Relaxed crystal structures

BaCu2As2 (P4/nmm), relaxed in r2SCAN:
{"group": "P4/nmm", "origin": 2, "cell": {"a": 4.433, "c": 10.129}, "sites": [["Ba", "2c", 0.25, 0.25, 0.2452], ["Cu", "2a", 0.75, 0.25, 0], ["Cu", "2c", 0.25, 0.25, 0.6172], ["As", "2b", 0.75, 0.25, 0.5], ["As", "2c", 0.25, 0.25, 0.8734]]}

BaMg2Hg2 (I4/mmm), relaxed in PBEsol:
{"group": "I4/mmm", "cell": {"a": 4.584, "c": 13.055}, "sites": [["Ba", "2a", 0, 0, 0], ["Mg", "4d", 0, 0.5, 0.25], ["Hg", "4e", 0, 0, 0.3849]]}

BaCu2As2 (P-3m1), relaxed in PBEsol:
{"group": "P-3m1", "cell": {"a": 4.063, "c": 7.471}, "sites": [["Ba", "1a", 0, 0, 0], ["Cu", "2d", "1/3", "2/3", 0.6165], ["As", "2d", "1/3", "2/3", 0.298]]}
